Relaxed surfaces of Y3Cr2Al3O12 (Ia-3d)

Miller indices refer to the conventional cell with roughly a = 12.1 Å. A slab's termination, or an adsorbate's site, needn't be the most stable one. Unless it was free, the lattice is the bulk crystal's, which may come from another functional.

A (110) slab (24 Al, 16 Cr, 96 O and 24 Y atoms, net moment 48 μB), relaxed in r2SCAN with the first 90 atoms held:
160
Lattice="10.5105 0 0 -3.5035 9.9094 0 0 0 33.1913" pbc="T T F"
O 6.532 3.613 11.941
O 5.73 6.296 11.941
Al 4.379 0.619 12.443
Y 4.379 4.335 12.443
Y 7.883 5.574 12.443
Al -2.628 9.29 12.443
O 3.415 2.101 12.472
O -1.663 7.808 12.472
O 8.67 1.761 12.669
O 3.592 8.148 12.669
O 6.098 0.852 12.789
O 6.164 9.057 12.789
O 2.227 4.41 13.32
O -0.475 5.5 13.32
Cr 1.752 2.477 13.516
Cr 7.007 2.477 13.516
Cr 0 7.432 13.516
Cr 5.255 7.432 13.516
O 1.277 0.545 13.712
O 0.475 9.364 13.712
O 7.916 4.103 14.244
O 4.346 5.807 14.244
O 5.344 3.193 14.364
O 6.919 6.716 14.364
Y 9.635 0.619 14.589
O 0.088 2.854 14.56
Al -0.876 4.335 14.589
Al 2.628 5.574 14.589
O 1.663 7.056 14.56
Y 2.628 9.29 14.589
O 7.482 1.341 15.091
O 4.78 8.568 15.091
O 2.661 2.295 15.288
O -0.909 7.615 15.288
Y 2.628 0 15.662
Al 4.379 2.477 15.662
Y 6.131 4.955 15.662
Al -2.628 7.432 15.662
O 4.78 0.796 16.036
O -3.028 9.113 16.036
O -0.522 4.885 16.232
O 2.274 5.024 16.232
Al 7.883 1.858 16.734
Y 0.876 3.097 16.734
Y 0.876 6.813 16.734
Al 4.379 8.051 16.734
O 9.601 1.443 16.763
O 2.661 8.467 16.763
O 4.733 3.625 16.959
O 7.529 6.284 16.959
O 7.529 3.556 17.079
O 4.733 6.354 17.079
O 1.663 1.092 17.611
O 0.088 8.817 17.611
Cr 0 0 17.807
Cr 5.255 0 17.807
Cr -1.752 4.955 17.807
Cr 3.504 4.955 17.807
O 6.919 1.092 18.003
O 5.344 8.817 18.003
O 2.274 3.556 18.535
O -0.522 6.354 18.535
O -0.522 3.625 18.655
O 2.274 6.284 18.655
O 4.346 1.443 18.851
Al 2.628 1.858 18.88
Y 6.131 3.097 18.88
Y 6.131 6.813 18.88
Al -0.876 8.051 18.88
O -2.594 8.467 18.851
O 4.733 4.885 19.382
O 7.529 5.024 19.382
O 10.035 0.796 19.578
O 2.227 9.113 19.578
Y 7.883 0 19.953
Al -0.876 2.477 19.953
Y 0.876 4.955 19.953
Al 2.628 7.432 19.953
O 7.916 2.295 20.327
O 4.346 7.615 20.327
O 2.227 1.341 20.523
O -0.475 8.568 20.523
Y 4.379 0.619 21.025
Al 4.379 4.335 21.025
Al 7.883 5.574 21.025
Y -2.628 9.29 21.025
O 5.344 2.854 21.054
O 6.919 7.056 21.054
O 0.088 3.193 21.25
O 1.663 6.716 21.25
O 6.514 0.028 7.776
O 5.748 9.881 7.776
O -0.925 3.459 7.92
O 2.677 6.45 7.92
Y 7.953 1.753 8.212
Y 4.31 8.157 8.212
Al 0.632 3.014 8.389
Al 1.12 6.895 8.389
O 1.171 1.394 8.568
O 0.58 8.516 8.568
O 7.161 3.714 9.017
O 5.101 6.195 9.017
Cr 8.711 4.922 9.098
Cr 3.552 4.988 9.098
Cr 10.391 0.082 9.257
O 1.802 3.87 9.322
O -0.05 6.039 9.322
Cr 1.871 9.828 9.257
O 6.524 1.352 10.014
O 5.738 8.557 10.014
O 9.301 1.401 10.094
O 2.962 8.508 10.094
O 4.395 3.407 10.17
O 7.867 6.503 10.17
Al 6.141 3.08 10.273
Al 6.121 6.83 10.273
Y 2.548 1.879 10.362
Y -0.797 8.031 10.362
O 4.017 0.139 10.759
O -2.265 9.77 10.759
O -1.239 4.189 11.079
O 2.99 5.72 11.079
Y 7.883 0 11.432
Al -0.889 2.529 11.431
Y 0.876 4.955 11.422
Al 2.64 7.38 11.431
O 0.86 2.636 11.72
O 0.892 7.273 11.72
O 2.654 4.138 21.364
O -0.903 5.771 21.364
O 6.542 0.476 21.949
O 5.72 9.434 21.949
Cr 6.987 2.475 22.178
Cr 1.762 2.567 22.182
O 7.473 4.368 22.22
O 4.79 5.541 22.22
Cr -0.01 7.343 22.182
Cr 5.275 7.435 22.178
O 3.355 1.859 22.827
O -1.604 8.05 22.827
O 0.853 0.895 22.894
O 0.899 9.014 22.894
Al 9.642 0.857 22.972
Al 2.62 9.052 22.972
O 8.681 2.204 23.262
Y -0.886 4.388 23.281
Y 2.638 5.521 23.281
O 3.582 7.706 23.262
O 1.261 3.613 23.524
O 0.49 6.296 23.524
O 5.98 2.72 23.771
O 6.282 7.189 23.771
Y 6.131 4.955 24.001
Y 2.628 0 24.323
Al 4.285 2.571 24.282
Al -2.533 7.338 24.282
O 3.992 4.313 24.514
O 8.27 5.597 24.514
O 3.863 1.314 25.358
O -2.112 8.595 25.358

A (110) slab (24 Al, 16 Cr, 96 O and 24 Y atoms, net moment 48 μB), relaxed in r2SCAN:
160
Lattice="10.5105 0 0 -3.5035 9.9094 0 0 0 32.4636" pbc="T T F"
Cr 8.516 4.958 7.917
O 5.795 7.925 7.941
O 1.573 3.93 8.148
O 6.638 5.106 8.107
O -0.965 6.337 8.09
O 7.02 2.107 8.17
Cr 6.76 9.382 8.171
O 9.396 0.972 8.573
O 2.384 8.62 8.597
Y 2.595 2.24 8.786
O 4.436 3.392 8.828
Al 6.148 3.42 8.755
Al 5.46 6.419 8.764
Y 0.054 8.25 8.85
O -2.177 9.541 9.021
O 3.784 6.069 9.232
O 3.841 0.376 9.282
Y 7.205 0.361 9.337
O -1.356 4.007 9.361
Al 9.569 2.282 9.766
Y 0.779 4.831 9.808
Al 2.857 7.437 9.784
O 0.735 2.529 10.272
O 1.189 7.002 10.275
O 6.017 6.44 10.413
O 6.559 3.759 10.479
O -1.4 7.759 10.751
Al -2.41 9.21 10.821
Al 4.261 0.764 10.918
Y 4.394 4.313 10.913
O 8.548 1.688 11.041
O 3.353 2.259 11
Y 7.911 5.605 11.011
O 3.734 8.339 11.022
O 5.984 1.012 11.153
O 6.424 9.013 11.235
O 2.209 4.478 11.697
O -0.466 5.478 11.813
Cr 7.007 2.521 11.949
Cr 5.362 7.527 11.897
Cr 1.725 2.498 11.992
Cr 0.106 7.381 11.968
O 1.427 0.529 12.083
O 0.54 9.352 12.082
O 4.378 5.87 12.617
O 7.939 4.119 12.722
O 5.352 3.236 12.827
O 6.992 6.731 12.817
Y 9.666 0.598 12.906
Y 2.704 9.337 12.936
O 0.066 2.827 13.018
Al 2.671 5.608 12.995
O 1.738 7.1 13.018
Al -0.858 4.323 13.078
O 7.508 1.349 13.491
O 4.846 8.611 13.499
O 2.674 2.319 13.741
O -0.856 7.631 13.69
Y 2.675 0.011 14.096
Al 4.396 2.498 14.11
Y 6.141 4.99 14.103
Al -2.567 7.453 14.112
O 4.808 0.816 14.446
O -2.964 9.132 14.469
O 2.322 5.031 14.633
O -0.471 4.906 14.689
Al 7.931 1.861 15.133
Al 4.425 8.084 15.135
O 9.643 1.434 15.172
Y 0.905 3.084 15.183
Y 0.939 6.838 15.17
O 2.71 8.504 15.155
O 4.768 3.639 15.401
O 7.573 6.307 15.405
O 7.573 3.565 15.501
O 4.77 6.378 15.484
O 0.132 8.824 16.038
O 1.708 1.101 16.057
Cr 0.044 0.016 16.238
Cr 5.299 0.016 16.226
Cr -1.716 4.969 16.246
Cr 3.539 4.969 16.218
O 6.963 1.101 16.407
O 5.388 8.824 16.425
O 2.318 3.565 16.963
O -0.486 6.378 16.979
O -0.488 3.639 17.063
O 2.317 6.307 17.059
O 4.388 1.434 17.291
Al 2.676 1.861 17.331
Y 6.161 3.084 17.281
Y 6.195 6.838 17.293
Al -0.83 8.084 17.328
O -2.545 8.504 17.309
O 4.784 4.906 17.774
O 7.577 5.031 17.831
O 10.063 0.816 18.017
O 2.291 9.132 17.995
Y 7.93 0.011 18.367
Al -0.86 2.498 18.354
Y 0.886 4.99 18.36
Al 2.688 7.453 18.352
O 7.929 2.319 18.723
O 4.399 7.631 18.774
O 2.253 1.349 18.972
O -0.41 8.611 18.965
O 5.321 2.827 19.445
Al 4.397 4.323 19.386
O 6.993 7.1 19.446
Al 7.926 5.608 19.468
Y -2.551 9.337 19.528
Y 4.411 0.598 19.557
O 0.097 3.236 19.637
O 1.737 6.731 19.647
O 2.684 4.119 19.741
O -0.877 5.87 19.847
O 6.682 0.529 20.381
O 5.795 9.352 20.382
Cr 1.751 2.521 20.514
Cr 6.981 2.498 20.472
Cr 5.361 7.381 20.495
Cr 0.107 7.527 20.567
O 4.789 5.478 20.65
O 7.464 4.478 20.766
O 1.168 9.013 21.229
O 0.729 1.012 21.311
O 3.293 1.688 21.422
O -1.521 8.339 21.441
Al 9.516 0.764 21.546
O 8.608 2.259 21.463
Y 2.656 5.605 21.453
Y -0.862 4.313 21.55
Al 2.846 9.21 21.643
O 3.855 7.759 21.712
O 1.304 3.759 21.985
O 0.762 6.44 22.051
O 5.99 2.529 22.191
O 6.444 7.002 22.189
Al 4.314 2.282 22.698
Y 6.035 4.831 22.656
Al -2.398 7.437 22.68
Y 1.95 0.361 23.127
O 3.899 4.007 23.103
O 9.097 0.376 23.182
O -1.471 6.069 23.232
O 3.078 9.541 23.443
O -0.819 3.392 23.635
Y 5.31 8.25 23.614
Y 7.851 2.24 23.677
Al 0.893 3.42 23.708
Al 0.205 6.419 23.7
O 4.141 0.972 23.891
O -2.871 8.62 23.866
O 1.764 2.107 24.293
O 6.829 3.93 24.315
Cr 1.504 9.382 24.293
O 1.383 5.106 24.356
O 4.29 6.337 24.373
Cr 3.261 4.958 24.547
O 0.539 7.925 24.522

A (100) slab (24 Al, 16 Cr, 96 O and 24 Y atoms, net moment 46 μB), relaxed in r2SCAN with the first 68 atoms held:
160
Lattice="12.1365 0 0 0 12.1365 0 0 0 27.4365" pbc="T T F"
O 10.285 0.376 11.548
O 1.852 5.692 11.548
O 7.92 6.444 11.548
O 4.216 11.761 11.548
O 0.653 1.852 11.825
O 11.483 4.216 11.825
O 5.415 7.92 11.825
O 6.721 10.285 11.825
Cr 0 0 12.201
Cr 6.068 0 12.201
Y 3.034 1.517 12.201
Al 9.102 1.517 12.201
Al 3.034 4.551 12.201
Y 9.102 4.551 12.201
Cr 0 6.068 12.201
Cr 6.068 6.068 12.201
Y 3.034 7.585 12.201
Al 9.102 7.585 12.201
Al 3.034 10.619 12.201
Y 9.102 10.619 12.201
O 5.415 1.852 12.577
O 6.721 4.216 12.577
O 0.653 7.92 12.577
O 11.483 10.285 12.577
O 7.92 0.376 12.854
O 4.216 5.692 12.854
O 10.285 6.444 12.854
O 1.852 11.761 12.854
O 9.756 2.658 13.383
O 2.381 3.41 13.383
O 8.449 8.727 13.383
O 3.687 9.478 13.383
Y 0 3.034 13.718
Al 6.068 3.034 13.718
Al 0 9.102 13.718
Y 6.068 9.102 13.718
O 11.761 0.653 14.053
O 0.376 5.415 14.053
O 6.444 6.721 14.053
O 5.692 11.483 14.053
O 3.41 1.182 14.582
O 8.727 4.886 14.582
O 2.658 7.25 14.582
O 9.478 10.954 14.582
O 7.25 2.381 14.86
O 4.886 3.687 14.86
O 10.954 8.449 14.86
O 1.182 9.756 14.86
Y 1.517 0 15.235
Al 4.551 0 15.235
Y 7.585 0 15.235
Al 10.619 0 15.235
Cr 3.034 3.034 15.235
Cr 9.102 3.034 15.235
Al 1.517 6.068 15.235
Y 4.551 6.068 15.235
Al 7.585 6.068 15.235
Y 10.619 6.068 15.235
Cr 3.034 9.102 15.235
Cr 9.102 9.102 15.235
O 1.182 2.381 15.611
O 10.954 3.687 15.611
O 4.886 8.449 15.611
O 7.25 9.756 15.611
O 9.478 1.182 15.889
O 2.658 4.886 15.889
O 8.727 7.25 15.889
O 3.41 10.954 15.889
O 6.415 1.185 7.656
O 5.722 4.883 7.656
Y 0 3.034 7.87
Al 6.068 3.034 7.859
O 0.407 0.871 8.025
O 11.73 5.197 8.025
O 9.031 1.351 8.46
O 3.106 4.718 8.46
O 9.451 7.252 8.595
O 2.685 10.952 8.595
Al 7.556 0.451 8.846
Al 4.581 5.618 8.846
O 4.755 2.529 8.907
O 7.381 3.539 8.907
O 1.382 8.289 8.939
O 10.755 9.916 8.939
Al 1.516 0.014 9.116
Al 10.621 6.054 9.116
Y 1.522 6.141 9.181
Y 7.586 6.122 9.238
Cr 3.097 9.112 9.211
Cr 9.04 9.093 9.211
Y 4.55 12.083 9.238
Y 10.615 12.064 9.181
Cr 9.109 3.005 9.344
Cr 3.027 3.063 9.344
O 3.702 7.135 9.297
O 8.435 11.07 9.297
O 7.23 8.305 9.521
O 4.906 9.9 9.521
O 10.966 2.502 9.57
O 1.17 3.566 9.57
O 2.696 1.166 9.83
O 9.44 4.902 9.83
O 6.467 0.685 10.306
O 5.67 5.383 10.306
O 11.734 6.693 10.344
O 0.403 11.512 10.344
Y 0 9.102 10.443
Al 6.068 9.102 10.564
Al 0 3.034 10.747
Y 6.068 3.034 10.738
O 9.654 8.771 11.012
O 2.483 9.433 11.012
O 8.45 2.668 11.073
O 3.687 3.4 11.073
O 5.705 0.635 16.391
O 6.432 5.433 16.391
O 0.361 6.792 16.403
O 11.775 11.413 16.403
Al 6.068 9.102 16.716
Al 0 3.034 16.821
Y 0 9.102 16.76
Y 6.068 3.034 16.86
O 3.715 2.606 17.028
O 8.421 3.463 17.028
O 2.392 8.74 17.097
O 9.745 9.465 17.097
O 4.242 6.475 17.628
O 7.894 11.73 17.628
O 1.867 0.337 17.683
O 10.27 5.731 17.683
O 11.501 1.715 17.774
O 0.636 4.354 17.774
O 6.605 7.89 17.902
O 5.531 10.315 17.902
Cr 6.093 0.184 18.165
Cr 6.044 5.884 18.165
Cr 0.054 6.089 18.161
Y 9.01 7.578 18.17
Y 3.127 10.627 18.17
Cr 12.083 12.116 18.161
Al 3.078 1.541 18.331
Y 9.262 1.608 18.284
Y 2.874 4.46 18.284
Al 9.059 4.527 18.331
Al 3.071 7.6 18.315
Al 9.066 10.605 18.315
O 6.794 1.719 18.576
O 5.342 4.349 18.576
O 4.301 0.304 18.794
O 7.835 5.764 18.794
O 11.394 7.926 18.767
O 0.742 10.278 18.767
O 1.81 6.516 18.88
O 10.326 11.689 18.88
O 2.575 2.741 19.42
O 9.562 3.328 19.42
O 3.881 8.755 19.412
O 8.255 9.45 19.412
Y 6.068 9.102 19.573
Al 0 9.102 19.813
